Relaxed surfaces of HfBeN2 (R-3m)

Miller indices refer to the conventional cell with roughly a = 3.3 Å, c = 16.0 Å. A slab's termination, or an adsorbate's site, needn't be the most stable one. Unless it was free, the lattice is the bulk crystal's, which may come from another functional.

A (01-12) slab (6 Be, 6 Hf and 12 N atoms), relaxed in r2SCAN:
24
Lattice="3.3075 0 0 0 5.5519 0 0 0 29.4923" pbc="T T F"
N 0 0.39 7.663
Be 0 1.867 7.966
Hf 1.654 4.787 8.183
N 0 3.288 8.522
N 1.654 4.926 10.247
Be 1.654 0.803 10.741
Hf 0 3.512 10.68
N 1.654 2.225 11.241
N 0 3.945 12.871
Hf 1.654 2.62 13.416
Be 0 5.373 13.389
N 0 1.245 13.921
N 1.654 2.963 15.571
Hf 0 1.587 16.076
Be 1.654 4.386 16.103
N 1.654 0.262 16.621
N 0 1.983 18.251
Hf 1.654 0.695 18.813
Be 0 3.405 18.752
N 0 4.833 19.246
N 1.654 0.919 20.97
Hf 0 4.972 21.309
Be 1.654 2.34 21.526
N 1.654 3.817 21.829
